Relaxed point defects in ThCo2Fe3 (P6/mmm)

Each is one defect in a periodic cell, named by the atoms that it adds and removes. Nearby atoms may have rearranged, and its site needn't be the most stable one. Unless it was free, the lattice is the bulk crystal's, which may come from another functional.

One Th vacancy (Co16Fe24Th7, net moment 83.4 μB), relaxed in r2SCAN:
47
Lattice="-2.5656 4.4438 7.9201 2.5656 -4.4438 7.9201 10.2626 0 0" pbc="T T T"
Th 5.131 0 0
Fe 2.54 0.005 1.989
Fe 7.722 -0.005 1.989
Co 2.57 -1.479 3.96
Co 7.69 -1.485 4.017
Th 0 0 3.993
Th 5.131 0 3.96
Co 2.572 1.485 4.017
Co 7.692 1.479 3.96
Fe 1.294 -2.242 5.935
Fe 3.84 -2.246 5.931
Fe -1.294 2.242 5.935
Fe 6.423 2.246 5.931
Fe 6.396 -2.232 5.967
Fe 8.994 -2.231 5.967
Fe 2.566 -0.017 5.967
Fe 7.696 0.017 5.967
Fe 1.268 2.231 5.967
Fe 3.867 2.232 5.967
Co 4.988 -3.045 7.92
Co 10.406 -3.049 7.92
Co 2.569 -1.649 7.92
Co 7.699 -1.48 7.92
Th 0 0 7.92
Th 5.131 0 7.92
Co 2.563 1.48 7.92
Co 7.694 1.649 7.92
Co -0.144 3.049 7.92
Co 5.274 3.045 7.92
Fe 1.294 -2.242 9.905
Fe 3.84 -2.246 9.909
Fe 6.396 -2.232 9.873
Fe 8.994 -2.231 9.873
Fe 2.566 -0.017 9.873
Fe 7.696 0.017 9.873
Fe -1.294 2.242 9.905
Fe 1.268 2.231 9.873
Fe 3.867 2.232 9.873
Fe 6.423 2.246 9.909
Co 7.69 -1.485 11.823
Th 0 0 11.847
Co 2.572 1.485 11.823
Co 2.57 -1.479 11.88
Th 5.131 0 11.88
Co 7.692 1.479 11.88
Fe 2.54 0.005 13.851
Fe 7.722 -0.005 13.851

One Fe vacancy (Co16Fe23Th8, net moment 78.4 μB), relaxed in r2SCAN:
47
Lattice="-2.5656 4.4438 7.9201 2.5656 -4.4438 7.9201 10.2626 0 0" pbc="T T T"
Fe 7.697 0 1.98
Co 2.561 -1.673 3.99
Co 7.7 -1.456 3.96
Th 0.075 -0.005 3.961
Th 5.057 0.005 3.961
Co 7.694 1.456 3.96
Co 2.57 1.673 3.99
Fe 3.848 -2.222 5.94
Fe 6.405 -2.195 5.94
Fe 8.98 -2.222 5.94
Fe 11.554 -2.249 5.94
Fe 2.566 0 5.912
Fe 7.697 0 5.93
Fe 1.283 2.222 5.94
Fe 3.84 2.249 5.94
Fe 6.414 2.222 5.94
Fe 8.989 2.195 5.94
Th 7.622 -4.439 7.919
Co 10.26 -2.988 7.92
Co 5.136 -2.771 7.891
Co 2.562 -1.473 7.91
Co 7.703 -1.468 7.922
Th 5.121 0.034 7.92
Th 10.273 -0.034 7.92
Co 2.57 1.473 7.91
Co 7.691 1.468 7.922
Co -0.004 2.771 7.891
Co 5.134 2.988 7.92
Th -2.491 4.439 7.919
Fe 1.299 -2.246 9.9
Fe 3.856 -2.199 9.9
Fe 6.404 -2.198 9.9
Fe 8.966 -2.245 9.9
Fe 2.566 0 9.9
Fe 7.697 0 9.9
Fe 1.276 2.199 9.9
Fe 3.832 2.246 9.9
Fe 6.427 2.245 9.9
Fe 8.99 2.198 9.9
Co 2.562 -1.473 11.89
Co 7.703 -1.468 11.879
Th 5.121 0.034 11.881
Th 10.273 -0.034 11.881
Co 2.57 1.473 11.89
Co 7.691 1.468 11.879
Fe 2.566 0 13.889
Fe 7.697 0 13.871

One Co vacancy (Co15Fe24Th8, net moment 79.3 μB), relaxed in r2SCAN:
47
Lattice="-2.5656 4.4438 7.9201 2.5656 -4.4438 7.9201 10.2626 0 0" pbc="T T T"
Fe 2.549 -0.005 1.995
Fe 7.705 -0.001 1.987
Co 2.535 -1.499 4.035
Co 7.697 -1.481 3.96
Th 0.014 0.008 3.96
Th 5.112 -0.011 3.983
Co 2.594 1.498 3.96
Co 7.69 1.478 3.953
Fe 6.405 -2.219 5.934
Fe 8.983 -2.215 5.933
Fe -1.279 2.224 5.944
Fe 1.27 2.21 5.925
Fe 3.846 2.213 5.934
Fe 1.283 -2.222 5.994
Fe 3.836 -2.22 6.012
Fe 2.561 -0.011 6.012
Fe 7.702 0 5.955
Fe 6.417 2.227 5.955
Th 2.561 -4.352 7.92
Co 5.26 -3.047 7.92
Co 10.113 -3.049 7.92
Co 7.695 -1.478 7.92
Th 0.077 -0.05 7.92
Th 5.058 -0.043 7.92
Co 7.704 1.485 7.92
Co 2.557 1.635 7.92
Co -0.011 2.956 7.92
Co 5.133 2.96 7.92
Th 2.556 4.438 7.92
Fe 1.283 -2.222 9.846
Fe 3.836 -2.22 9.828
Fe 2.561 -0.011 9.828
Fe 6.405 -2.219 9.906
Fe 8.983 -2.215 9.907
Fe 7.702 0 9.885
Fe -1.279 2.224 9.896
Fe 1.27 2.21 9.915
Fe 3.846 2.213 9.906
Fe 6.417 2.227 9.885
Co 2.535 -1.499 11.805
Co 7.697 -1.481 11.88
Th 0.014 0.008 11.88
Th 5.112 -0.011 11.857
Co 2.594 1.498 11.88
Co 7.69 1.478 11.887
Fe 2.549 -0.005 13.845
Fe 7.705 -0.001 13.853
